Relaxed structures: F-43m NiMnSb(110) on R-3m CdCN2(01-12)

3 cells of NiMnSb(110) on 4 of CdCN2(01-12), with [1-1-2] along [2-1-10]; the film is strained by +3.8% and −1.7% in the plane and −1.2% along its normal. The learned potential PET-MAD placed the film on the substrate, for up to three pairs of terminations. DFT then relaxed up to 6 Å on each side of the interface, with the rest of the substrate held and the rest of the film rigid, and the same atoms of each slab alone.

The interface (28 C, 28 Cd, 18 Mn, 56 N, 18 Ni and 18 Sb atoms), relaxed in r2SCAN+rVV10:
166
Lattice="7.0657 0 0 0 10.5452 0 0 0 44.8" pbc="T T F"
N 1.77 1.879 7.285
N 5.303 1.879 7.285
N 1.77 7.151 7.285
N 5.303 7.151 7.285
C 1.769 0.704 7.598
C 5.302 0.704 7.598
C 1.769 5.977 7.598
C 5.302 5.977 7.598
Cd 0.003 3.27 7.684
Cd 3.536 3.27 7.684
Cd 0.003 8.543 7.684
Cd 3.536 8.543 7.684
N 1.769 4.783 7.935
N 5.302 4.783 7.935
N 1.769 10.055 7.935
N 5.302 10.055 7.935
N 3.532 3.132 10.037
N 7.064 3.132 10.037
N 3.532 8.405 10.037
N 7.064 8.405 10.037
C 0 1.978 10.444
C 3.533 1.978 10.444
Cd 1.765 4.621 10.373
Cd 5.298 4.621 10.373
C 0 7.251 10.444
C 3.533 7.251 10.444
Cd 1.765 9.894 10.373
Cd 5.298 9.894 10.373
N 0.001 0.822 10.852
N 3.534 0.822 10.852
N 0.001 6.094 10.852
N 3.534 6.094 10.852
N 1.766 4.309 12.734
N 5.299 4.309 12.734
N 1.766 9.581 12.734
N 5.299 9.581 12.734
Cd 0 0.538 13.21
Cd 3.533 0.538 13.21
C 1.766 3.175 13.21
C 5.299 3.175 13.21
Cd 0 5.811 13.21
Cd 3.533 5.811 13.21
C 1.766 8.447 13.21
C 5.299 8.447 13.21
N 1.766 2.04 13.686
N 5.299 2.04 13.686
N 1.766 7.313 13.686
N 5.299 7.313 13.686
N 0 0.22 15.556
N 3.533 0.22 15.556
N 0 5.492 15.556
N 3.533 5.492 15.556
Cd 1.766 1.722 16.031
Cd 5.299 1.722 16.031
C 0 4.358 16.031
C 3.533 4.358 16.031
Cd 1.766 6.994 16.031
Cd 5.299 6.994 16.031
C 0 9.631 16.031
C 3.533 9.631 16.031
N 0 3.224 16.507
N 3.533 3.224 16.507
N 0 8.496 16.507
N 3.533 8.496 16.507
N 1.766 1.403 18.377
N 5.299 1.403 18.377
N 1.766 6.676 18.377
N 5.299 6.676 18.377
C 1.766 0.269 18.853
C 5.299 0.269 18.853
Cd 0 2.905 18.853
Cd 3.533 2.905 18.853
C 1.766 5.542 18.853
C 5.299 5.542 18.853
Cd 0 8.178 18.853
Cd 3.533 8.178 18.853
N 1.766 4.407 19.329
N 5.299 4.407 19.329
N 1.766 9.68 19.329
N 5.299 9.68 19.329
N 0.053 2.55 21.208
N 3.525 2.582 21.156
N 3.511 7.924 21.202
N 7.045 7.872 21.223
C 3.565 1.447 21.607
Cd 5.374 4.096 21.634
C 3.569 6.765 21.612
Cd 5.292 9.339 21.622
C 7.005 1.434 21.712
Cd 1.793 4.173 21.659
C 0.001 6.756 21.748
Cd 1.717 9.417 21.679
N 3.623 5.616 22.027
N 3.598 0.306 22.077
N 6.908 0.317 22.225
N 0.027 5.648 22.272
N 5.173 3.569 23.812
N 1.911 4.114 23.995
N 1.718 9.217 24.004
C 1.835 2.897 24.136
N 5.228 7.403 24.097
N 1.738 1.687 24.226
Cd 3.405 0.323 24.379
Cd 3.827 5.47 24.405
C 1.955 8.122 24.507
C 5.141 8.49 24.58
Cd 0.054 0.226 24.676
C 5.549 2.815 24.674
Cd 0.179 5.515 24.729
N 2.175 7.034 25.02
N 5.111 9.662 25.09
N 5.934 2.084 25.62
Mn 2.141 6.571 27.035
Ni 4.537 2.161 27.142
Mn 6.887 3.216 27.124
Mn 4.551 10.068 27.118
Sb 4.462 4.833 27.21
Ni 6.813 5.756 27.25
Sb 2.231 1.297 27.305
Ni 2.055 9.361 27.315
Sb 6.919 8.241 27.381
Ni 0.94 2.242 29.235
Mn 3.338 3.143 29.205
Sb 0.939 4.833 29.248
Ni 3.263 5.756 29.236
Sb 3.283 8.331 29.23
Sb 5.641 1.306 29.251
Mn 5.605 6.614 29.272
Ni 5.644 9.255 29.266
Mn 0.924 10.188 29.305
Sb 2.106 1.323 31.314
Ni 4.466 2.231 31.305
Mn 6.824 3.131 31.301
Sb 4.444 4.83 31.307
Ni 6.814 5.734 31.315
Mn 2.111 6.645 31.312
Sb 6.808 8.33 31.325
Ni 2.112 9.254 31.315
Mn 4.469 10.161 31.306
Sb 5.638 1.339 33.375
Ni 0.928 2.218 33.375
Mn 3.283 3.097 33.375
Sb 0.928 4.854 33.375
Ni 3.283 5.733 33.375
Mn 5.638 6.612 33.375
Sb 3.283 8.369 33.375
Ni 5.638 9.248 33.375
Mn 0.928 10.127 33.375
Sb 2.106 1.339 35.425
Ni 4.461 2.218 35.425
Mn 6.816 3.097 35.425
Sb 4.461 4.854 35.425
Ni 6.816 5.733 35.425
Mn 2.106 6.612 35.425
Sb 6.816 8.369 35.425
Ni 2.106 9.248 35.425
Mn 4.461 10.127 35.425
Sb 5.638 1.339 37.475
Ni 0.928 2.218 37.475
Mn 3.283 3.097 37.475
Sb 0.928 4.854 37.475
Ni 3.283 5.733 37.475
Mn 5.638 6.612 37.475
Sb 3.283 8.369 37.475
Ni 5.638 9.248 37.475
Mn 0.928 10.127 37.475

The strained slab of F-43m NiMnSb(110) alone (18 Mn, 18 Ni and 18 Sb atoms), relaxed in r2SCAN+rVV10:
54
Lattice="7.0657 0 0 0 10.5452 0 0 0 24" pbc="T T F"
Sb 2.271 1.45 6.763
Sb 4.627 4.965 6.763
Sb 6.982 8.48 6.763
Mn 6.985 3.294 6.926
Mn 2.275 6.809 6.926
Mn 4.63 10.324 6.926
Ni 4.62 2.392 6.971
Ni 6.975 5.907 6.971
Ni 2.264 9.422 6.971
Sb 5.858 1.45 8.912
Ni 1.145 2.372 8.91
Mn 3.493 3.28 8.895
Sb 1.147 4.965 8.912
Ni 3.5 5.887 8.91
Mn 5.848 6.795 8.895
Sb 3.503 8.48 8.912
Ni 5.855 9.402 8.91
Mn 1.138 10.31 8.895
Sb 2.306 1.45 10.964
Ni 4.666 2.368 10.964
Mn 7.03 3.269 10.957
Sb 4.662 4.965 10.964
Ni 7.021 5.883 10.964
Mn 2.32 6.784 10.957
Sb 7.017 8.48 10.964
Ni 2.311 9.398 10.964
Mn 4.675 10.299 10.957
Sb 5.837 1.484 13.025
Ni 1.127 2.363 13.025
Mn 3.482 3.242 13.025
Sb 1.127 4.999 13.025
Ni 3.482 5.878 13.025
Mn 5.837 6.757 13.025
Sb 3.482 8.514 13.025
Ni 5.837 9.393 13.025
Mn 1.127 10.272 13.025
Sb 2.305 1.484 15.075
Ni 4.66 2.363 15.075
Mn 7.015 3.242 15.075
Sb 4.66 4.999 15.075
Ni 7.015 5.878 15.075
Mn 2.305 6.757 15.075
Sb 7.015 8.514 15.075
Ni 2.305 9.393 15.075
Mn 4.66 10.272 15.075
Sb 5.837 1.484 17.125
Ni 1.127 2.363 17.125
Mn 3.482 3.242 17.125
Sb 1.127 4.999 17.125
Ni 3.482 5.878 17.125
Mn 5.837 6.757 17.125
Sb 3.482 8.514 17.125
Ni 5.837 9.393 17.125
Mn 1.127 10.272 17.125
